Relaxed structures: amorphous Ge32As13Se45S10

A learned potential made each cell by melting and quenching, and DFT then relaxed it at 0 K.

A cell of the glass, with its volume free (As12Ge31S10Se44), relaxed in r2SCAN+rVV10:
97
Lattice="14.0128 0 0 0 14.0128 0 0 0 14.0128" pbc="T T T"
Se 11.595 5.997 0.02
Se 11.364 10.055 0.137
Se 2.639 10.498 0.132
S 2.206 0.408 0.444
Ge 12.405 12.131 0.481
Se 2.919 4.447 0.905
S 10.89 13.722 0.882
Ge 6.709 8.706 0.986
Se 6.038 10.933 1.399
Ge 2.049 12.42 1.412
Ge 5.012 5.271 1.596
As 8.083 12.087 1.792
Ge 9.115 3.569 1.888
Ge 9.771 10.296 1.918
Ge 1.259 7.392 2.039
Se 8.773 8.174 2.123
Se 4.956 7.596 2.161
As 8.118 1.23 2.404
Se 13.895 12.102 2.385
Se 5.8 1.681 2.489
Ge 13.18 0.966 2.789
Se 13.02 8.01 2.82
Se 11.336 3.149 3.204
Se 3.404 12.407 3.347
Ge 5.886 3.9 3.409
As 1.42 2.064 3.756
Se 8.038 4.66 3.851
Se 10.961 10.951 3.898
Se 2.035 6.909 4.318
Ge 2.586 0.158 4.793
Se 8.441 0.823 4.793
Se 9.929 7.344 4.848
Ge 0.018 7.982 4.938
Ge 10.542 1.813 4.962
Se 12.2 14.01 4.98
Se 4.253 4.15 5.24
S 7.592 10.384 5.219
Ge 9.682 9.643 5.371
Se 0.656 2.905 5.848
Se 0.209 10.146 5.825
Se 4.747 0.326 5.908
As 4.591 6.574 6.449
S 1.333 13.293 6.464
Ge 13.787 0.853 6.623
Se 13.152 6.49 6.698
As 7.075 6.657 6.677
Se 4.283 9.368 6.742
Ge 4.981 2.469 6.804
Ge 6.706 9.116 6.856
Se 10.757 3.01 6.963
Ge 10.902 7.313 6.992
Se 7.185 2.909 7.473
Se 10.582 9.613 7.592
As 1.196 9.55 7.98
Se 9.414 13.255 7.981
Se 9.875 5.839 8.44
Ge 10.73 1.177 8.48
S 3.986 3.018 8.732
As 5.64 6.413 8.66
S 3.574 12.258 8.704
Se 1.972 6.314 8.769
Se 13.028 0.692 8.851
Se 6.968 10.32 8.923
Ge 13.843 7.555 8.95
Ge 4.582 10.277 8.951
As 5.978 3.981 9.317
Se 0.122 10.94 9.618
Ge 8.869 7.546 10.047
As 6.142 13.696 10.231
Ge 8.628 13.662 10.224
Ge 2.046 12.172 10.343
Se 12.401 4.566 10.401
Se 9.754 1.735 10.562
Se 1.881 0.517 10.776
Se 3.841 9.147 10.902
Ge 2.208 5.788 11.015
S 10.921 8.144 11.077
S 1.745 3.566 11.344
Se 8.803 5.266 11.417
Se 9.58 11.95 11.634
S 4.303 5.781 11.678
Ge 11.076 6.046 11.701
Ge 3.578 11.268 12.047
As 5.983 12.1 12.133
Ge 13.744 3.872 12.231
Se 0.777 7.229 12.321
As 5.769 0.509 12.539
S 13.596 12.381 12.616
Ge 0.66 0.32 12.795
Ge 4.135 3.71 12.807
Se 6.955 8.175 12.753
Se 12.943 1.877 13.224
Se 8.019 1.121 13.263
Ge 8.267 6.262 13.652
Ge 9.026 13.001 13.691
Se 6.52 4.44 13.944
As 13.964 5.632 13.93

A cell of the glass, with its volume free (As14Ge33S10Se46), relaxed in r2SCAN+rVV10:
103
Lattice="14.2379 0 0 0 14.2379 0 0 0 14.2379" pbc="T T T"
Ge 3.532 4.83 0.584
Se 0.476 8.081 0.567
S 13.429 0.96 0.726
Se 7.031 4.107 0.685
S 1.209 4.412 0.72
Se 9.854 0.26 0.753
Ge 12.421 8.474 0.892
Se 6.122 0.694 1.34
Ge 8.822 9.945 1.32
Ge 0.646 13.577 1.304
Se 2.75 0.328 1.454
Se 6.101 9.271 1.533
Se 11.958 10.765 1.568
Ge 4.636 11.163 2.028
Se 3.271 7.056 2.313
Ge 6.136 2.778 2.422
Ge 0.769 6.33 2.359
Se 11.439 6.889 2.358
Se 2.47 10.439 2.742
Se 10.597 3.374 2.759
Se 3.828 3.419 2.871
Se 8.007 6.28 3.511
Se 8.778 11.181 3.489
Se 0.04 13.232 3.603
Ge 10.993 10.485 3.778
Se 5.583 12.353 3.863
Ge 4.047 5.607 4.01
Ge 0.285 1.575 4.14
Ge 8.822 4.148 4.124
As 11.026 13.897 4.177
Ge 11.797 8.247 4.277
S 7.148 2.676 4.386
Se 14.11 8.65 4.614
As 1.879 11.786 4.587
As 3.655 13.632 4.564
Ge 11.642 3.454 4.901
Se 13.678 4.585 5.14
Ge 6.18 6.264 5.079
As 12.074 11.953 5.406
Se 12.311 1.188 5.587
Se 5.654 8.527 5.627
Se 8.974 13.94 5.593
Se 2.477 5.812 5.733
S 1.688 1.773 5.988
S 9.865 4.097 6.1
Se 11.05 7.47 6.338
Se 2.345 9.757 6.809
S 4.047 13.399 6.831
Ge 13.475 7.9 6.917
Ge 10.127 12.074 6.889
Se 6.787 5.024 6.988
Se 8.678 10.28 7.18
Ge 2.117 0.121 7.425
Ge 3.33 4.245 7.447
S 0.367 12.978 7.441
As 9.504 1.08 7.634
Ge 13.224 5.278 7.562
As 5.872 8.335 8.024
Se 12.915 9.948 8.176
Se 7.247 0.794 8.283
Ge 0.84 10.906 8.302
Ge 5.046 6.004 8.419
Se 12.724 2.515 8.645
Ge 3.76 9.349 8.699
Se 1.318 4.997 8.798
As 7.218 11.276 8.822
As 10.662 13.406 8.841
Se 2.379 1.206 9.542
Se 8.911 3.869 9.516
Se 9.07 7.715 9.501
Ge 0.618 2.845 9.58
Ge 6.789 2.661 9.914
Se 3.948 11.384 9.978
As 8.741 12.777 10.188
Se 12.103 6.08 10.307
Se 2.286 8.304 10.258
Ge 8.075 9.65 10.517
Ge 8.167 5.84 10.629
As 1.75 10.659 10.645
Se 5.798 5.729 10.747
Ge 11.86 3.578 10.881
Se 10.016 10.902 11.067
Se 13.836 13.418 11.128
Se 11.212 0.847 11.818
Se 0.004 3.042 11.85
Se 7.522 1.16 12.109
S 6.517 9.009 12.056
As 1.77 13.417 12.278
Ge 11.138 6.329 12.441
S 8.948 5.793 12.727
Se 4.009 2.69 12.781
As 12.884 11.948 12.796
Ge 0.286 5.478 12.963
Se 11.298 8.62 13.053
As 9.584 1.921 13.289
Ge 1.868 1.488 13.609
Ge 6.09 2.194 13.716
Ge 6.425 10.531 13.689
Ge 11.887 13.971 13.831
Se 12.269 4.884 13.92
As 0.843 11.785 13.931
Se 4.535 11.965 13.994
S 8.217 11.703 14.113

A cell of the glass, with its volume free (As12Ge31S10Se44), relaxed in r2SCAN+rVV10:
97
Lattice="14.0052 0 0 0 14.0052 0 0 0 14.0052" pbc="T T T"
Ge 5.014 5.394 0.258
As 7.04 2.237 0.397
As 5.783 13.963 0.761
As 13.377 13.044 1.049
Se 5.512 10.056 1.147
Se 3.61 0.654 1.484
Se 8.826 9.138 1.643
Se 5.544 3.592 1.706
Se 3.56 6.669 1.655
As 2.423 11.492 1.736
Se 9.626 0.273 1.847
Se 0.078 2.817 1.796
As 6.619 8.054 1.788
As 11.905 3.796 1.885
As 1.044 9.425 2.204
Se 12.147 7.429 2.441
Se 11.44 10.915 2.763
Se 8.821 5.424 2.963
As 0.913 13.096 3.007
Ge 9.889 7.531 3.065
Ge 10.742 1.984 3.202
Ge 12.678 5.41 3.636
Ge 13.795 10.975 3.632
Ge 10.557 13.024 3.599
Se 1.052 5.573 3.835
S 2.348 9.116 4.045
Se 12.283 0.472 4.306
Se 8.89 2.289 4.68
S 4.802 13.224 4.711
Se 5.164 5.956 4.934
Se 2.36 2.181 4.994
Ge 9.431 4.527 5.143
Se 5.391 9.782 5.086
Ge 10.793 10.26 5.077
Ge 1.348 7.529 5.243
Se 9.606 8.232 5.318
Se 9.232 12.068 5.337
Se 11.716 4.852 5.733
Ge 4.177 1.032 5.862
As 13.127 10.415 6.01
S 5.865 2.49 6.072
Se 13.211 8.026 6.144
Ge 4.441 11.706 6.345
Ge 4.786 7.771 6.367
Ge 4.608 4.315 6.715
S 8.196 5.473 6.728
Se 2.041 11.527 6.724
Ge 7.215 9.903 7.007
S 2.661 7.571 7.085
Se 0.497 4.6 7.243
Ge 2.459 3.157 7.294
Se 13.766 0.692 7.355
S 6.128 8.09 8.067
Se 5.944 11.768 8.087
Ge 1.664 13.451 8.117
Se 3.819 0.421 8.212
As 11.453 11.768 8.34
Ge 13.685 2.817 8.543
Ge 7.758 4.456 8.694
Se 10.443 9.602 8.721
S 8.188 2.262 8.843
Se 11.3 2.906 8.787
Se 5.455 4.826 8.966
Se 9.826 13.231 9.238
Se 12.673 6.452 9.396
Ge 11.173 4.817 10.199
Ge 13.076 11.623 10.214
Se 8.938 5.663 10.381
Ge 11.808 8.446 10.351
Se 1.108 12.842 10.381
S 13.753 9.536 10.538
Se 0.767 2.8 10.641
Se 6.718 13.677 10.604
Ge 7.807 1.719 10.991
Ge 12.63 1.693 11.606
Ge 9.885 12.878 11.584
Se 3.422 0.984 11.737
Se 4.223 11.489 11.728
Se 6.384 8.079 11.951
S 11.985 12.195 12.149
Se 6.476 3.204 12.235
Se 10.633 7.968 12.302
Se 9.631 1.124 12.44
Se 11.785 4.003 12.432
Se 3.501 5.045 12.439
Ge 5.192 13.563 12.409
Se 8.564 11.272 12.628
S 2.661 8.898 12.726
Ge 0.314 4.297 12.938
Ge 4.796 9.549 12.957
Se 0.096 6.687 13.385
Ge 10.627 10.145 13.537
Ge 2.114 0.334 13.612
Ge 2.421 6.856 13.56
As 7.061 6.694 13.74
As 1.18 12.003 13.661
Ge 13.831 1.246 13.956

A cell of the glass, with its volume free (As14Ge33S10Se46), relaxed in r2SCAN+rVV10:
103
Lattice="14.1866 0 0 0 14.1866 0 0 0 14.1866" pbc="T T T"
Se 6.223 11.704 0.101
As 7.029 8.234 0.168
Ge 11.612 9.223 0.153
Ge 0.357 12.196 0.225
Se 1.218 4.571 0.317
Se 14.003 9.837 0.413
As 6.629 1.593 0.452
Se 10.232 11.165 0.754
Se 8.886 2.051 1.114
Ge 11.267 6.693 1.056
As 3.548 13.909 1.701
Se 7.107 6.504 1.934
Ge 1.355 6.897 1.899
As 5.309 12.189 2.246
Se 13.947 13.266 2.324
S 13.251 6.549 2.413
Se 4.221 8.809 2.393
Se 12.589 2.827 2.793
Se 9.742 5.208 2.859
Se 3.253 5.089 3.022
Ge 9.856 10.651 3.02
Ge 5.037 6.723 3.051
Ge 13.347 10.737 3.129
Se 1.775 10.765 3.062
Se 7.133 13.524 3.094
Ge 8.616 3.079 3.264
S 10.862 8.748 3.492
Se 1.853 2.037 3.593
Se 7.639 10.078 3.73
Ge 1.955 13.268 3.652
As 6.15 3.437 3.762
Ge 12.006 4.964 3.884
Se 10.73 12.435 4.36
As 3.127 9.401 4.501
Ge 13.969 2.507 4.624
Se 1.449 7.679 4.683
As 5.22 1.371 4.79
Se 9.576 1.688 4.883
Ge 9.054 8.214 4.896
Ge 7.464 12.251 5.228
Se 5.511 6.917 5.414
Ge 2.869 5.708 5.512
As 3.097 2.493 5.629
S 5.103 11.968 5.595
Ge 6.567 4.72 5.828
Se 13.523 10.639 5.776
Se 13.045 0.881 6.118
Se 0.284 4.361 6.066
S 8.637 5.159 6.413
Se 11.841 7.096 6.414
As 11.385 11.49 6.537
S 9.683 9.886 6.733
As 2.486 0.331 6.767
Ge 12.03 4.539 6.821
Ge 9.707 3.101 6.907
Ge 5.791 1.624 7.197
Ge 13.935 8.548 7.219
Se 2.704 11.226 7.728
Se 7.923 0.718 7.777
Se 5.45 3.92 7.778
As 5.121 11.63 7.8
Se 6.133 9.353 7.894
As 0.374 1.071 8.016
Ge 10.792 8.422 8.131
Se 4.136 0.571 8.54
Se 13.508 13.204 8.762
Se 12.494 9.715 9.012
Se 12.256 4.25 9.198
Ge 0.376 3.61 9.293
S 2.518 7.984 9.28
Se 9.32 7.202 9.517
Ge 2.675 10.153 9.819
Ge 7.98 0.336 10.177
Ge 6.037 9.217 10.246
Se 9.732 13.022 10.506
Se 5.802 6.905 10.723
Se 2.952 4.812 10.836
S 2.005 0.177 10.915
Ge 0.358 12.932 10.875
S 4.49 10.656 11.006
Ge 2.101 6.983 11.246
Se 0.854 10.633 11.225
As 5.862 0.258 11.427
Se 8.971 2.103 11.565
Se 13.993 2.759 11.634
Se 13.953 6.884 11.565
Ge 9.37 8.456 11.572
Se 7.73 10.167 11.609
Se 11.388 9.569 11.964
As 6.587 2.495 12.256
Ge 13.742 4.839 12.768
Se 13.084 13.194 12.754
Ge 9.78 14.084 12.784
Ge 1.469 1.09 13.045
Ge 5.184 7.14 13.021
S 3.653 2.082 13.125
Ge 3.172 4.21 13.111
Se 2.98 8.069 13.166
Se 8.731 6.868 13.27
Ge 7.245 13.718 13.388
Se 11.561 4.875 13.538
S 5.002 5.12 14.006
Se 2.705 12.639 14.009

A cell of the glass, with its volume free (As12Ge31S10Se44), relaxed in r2SCAN+rVV10:
97
Lattice="13.9911 0 0 0 13.9911 0 0 0 13.9911" pbc="T T T"
Ge 4.316 0.374 0.225
Ge 2.284 1.818 0.284
Se 6.389 5.154 0.429
Ge 9.157 9.443 0.467
As 3.193 7.49 0.604
Se 5.236 8.781 0.709
Ge 13.359 10.018 0.651
S 0.91 11.597 0.708
Ge 4.092 5.115 0.96
Se 12.365 0.348 1.321
S 3.947 12.441 1.339
Se 12.773 6.501 1.442
As 11.141 10.803 1.425
Se 6.119 1.134 1.586
Ge 10.211 13.187 1.645
Ge 6.691 7.135 1.713
Se 9.032 7.448 1.861
S 1.065 2.157 2.135
Ge 0.019 8.32 2.308
Ge 1.519 4.623 2.462
Se 11.134 3.526 2.552
Se 2.306 7.84 2.825
S 3.77 4.267 2.965
Ge 5.034 13.51 2.996
Ge 1.236 13.949 3.134
Se 7.552 10.81 3.275
Ge 12.474 5.288 3.467
Se 7.632 4.158 3.736
Se 5.609 7.272 3.816
Ge 11.487 10.619 3.808
As 10.374 0.899 4.438
Se 3.435 0.575 4.509
Se 7.924 0.784 4.524
Ge 9.888 4.154 4.501
As 13.018 8.783 4.519
Se 0.409 4.732 4.672
As 6.143 12.147 4.711
Ge 9.328 11.189 4.801
Se 10.894 6.256 4.975
Se 4.235 10.761 4.982
Se 13.674 0.375 5.084
Se 0.654 10.467 5.196
Ge 12.921 12.134 5.174
As 6.798 5.782 5.27
Ge 2.741 12.494 5.857
As 9.218 13.397 5.988
Se 10.66 2.616 6.131
Se 4.944 4.573 6.283
S 8.887 9.843 6.566
Se 2.19 2.634 7.161
Se 11.871 12.32 7.402
Se 8.758 6.572 7.613
S 4.163 13.321 7.822
Se 5.194 8.014 7.876
Se 12.206 8.581 7.924
Ge 10.646 10.341 7.855
Se 7.503 2.951 8.246
Ge 13.897 2.17 8.271
Ge 5.416 5.671 8.346
Se 2.096 10.141 8.498
Ge 2.712 0.985 8.681
Se 11.97 5.046 8.683
Ge 10.721 7.01 8.893
S 0.778 0.062 9.076
As 1.963 6.242 9.195
As 7.674 5.128 9.252
Ge 3.347 8.279 9.345
Se 6.027 10.881 9.26
Ge 3.693 11.647 9.282
Se 8.162 13.552 9.361
Ge 8.587 1.823 10.023
Se 9.675 10.614 10.037
Se 10.951 1.737 10.124
Se 3.896 5.068 10.062
S 0.53 3.205 10.383
Se 4.034 1.859 10.474
Ge 13.178 4.876 10.727
Ge 9.746 8.357 10.759
Ge 6.55 12.75 10.857
Se 0.678 6.735 11.166
Ge 6.101 9.493 11.321
S 3.066 12.26 11.297
Se 7.542 7.6 11.363
S 4.029 8.66 11.49
Ge 4.535 13.926 11.717
Se 12.335 12.034 11.969
Se 7.633 2.515 12.075
As 12.967 9.734 12.197
As 11.511 2.235 12.378
Se 11.597 4.672 12.503
Se 0.99 0.736 12.57
Se 7.015 11.23 12.664
Se 10.989 8.351 12.84
Se 2.84 3.914 13.262
Se 9.356 13.535 13.301
As 9.34 1.916 13.637
Ge 13.62 13.146 13.708

A cell of the glass, with its volume free (As14Ge33S10Se46), relaxed in r2SCAN+rVV10:
103
Lattice="14.3563 0 0 0 14.3563 0 0 0 14.3563" pbc="T T T"
Se 0.626 11.121 0.221
Ge 7.983 4.324 0.523
Se 10.043 5.498 0.554
Ge 5.667 6.961 0.597
Se 1.116 2.749 0.862
Se 9.025 0.327 1.008
Se 5.181 2.2 1.14
As 4.157 10.107 1.375
Ge 7.193 13.195 1.626
Se 11.738 10.855 1.678
Se 3.707 6.159 1.769
Ge 0.142 8.235 1.761
Se 8.159 11.062 1.897
Se 13.715 5.96 1.994
Se 7.316 7.612 2.142
S 2.733 13.721 2.104
Ge 13.843 11.829 2.232
Se 13.32 14.178 2.206
Ge 1.067 0.846 2.259
As 2.913 8.31 2.567
Ge 6.281 9.728 2.575
Se 7.599 4.177 2.848
Ge 4.348 0.749 2.857
Ge 9.984 4.735 2.89
S 11.063 2.811 3.136
Ge 9.136 1.453 3.506
Se 10.264 13.517 3.729
Se 6.128 13.722 3.655
Se 10.421 6.564 4.226
Ge 12.915 6.913 4.213
Se 0.469 11.052 4.195
Se 1.159 2.207 4.287
Ge 3.61 2.166 4.755
As 3.737 8.5 4.961
As 6.015 9.436 4.983
As 4.124 10.958 5.141
Se 5.4 5.41 5.487
Se 13.687 4.964 5.629
Ge 13.188 12.306 5.64
Se 11.461 10.209 5.796
Ge 0.852 0.125 5.945
Ge 9.951 13.559 6.016
Se 3.469 0.064 6.097
Ge 5.393 3.141 6.481
Se 7.995 0.495 6.596
Se 9.781 4.11 6.925
Se 11.583 0.684 6.998
S 0.181 8.395 6.978
As 9.707 11.322 7.07
Ge 13.698 6.346 7.488
Ge 9.629 1.863 7.626
Ge 5.856 6.179 7.637
Se 4.099 11.297 7.559
Ge 12.567 9.141 7.709
Se 0.08 11.813 7.726
Se 3.318 3.552 7.817
Se 7.975 7.264 7.849
S 0.712 1.061 8.062
Ge 2.897 1.288 8.133
Se 11.577 7.093 8.346
Se 4.03 7.496 8.328
As 6.077 10.181 8.266
Ge 8.546 5.107 8.695
Se 6.347 4.24 9.005
As 10.849 12.196 9.117
Se 0.76 5.79 9.317
As 12.946 10.888 9.359
Se 7.15 12.068 9.363
S 4.264 0.189 9.536
Se 12.543 2.743 9.691
S 9.059 1.646 9.772
As 5.126 8.733 10.073
Ge 9.061 11.074 10.42
As 2.989 9.898 10.631
Ge 10.472 3.07 10.745
Ge 13.884 4.405 10.772
Se 9.626 5.27 10.811
Se 8.903 8.719 10.837
Se 0.773 13.363 10.956
Ge 3.055 13.607 11.174
Se 1.341 3.134 11.642
Se 4.195 11.598 11.834
S 3.491 6.238 11.972
Se 6.829 1.447 12.131
Se 12.734 5.554 12.469
Se 12.019 9.308 12.473
Ge 3.068 8.339 12.597
Se 8.988 11.668 12.731
S 3.206 0.668 12.924
Se 10.643 2.111 12.925
Se 12.297 13.217 12.857
As 9.625 9.369 13.068
As 14.231 2.109 13.246
Ge 0.336 13.809 13.374
S 6.37 5.275 13.645
Ge 5.251 0.67 13.716
Ge 2.139 5.473 13.711
Se 0.976 7.74 13.676
Ge 8.38 2.1 13.812
As 5.117 9.041 13.79
Ge 12.653 11.13 13.834
Ge 12.462 3.873 14.25
S 5.749 12.933 14.321
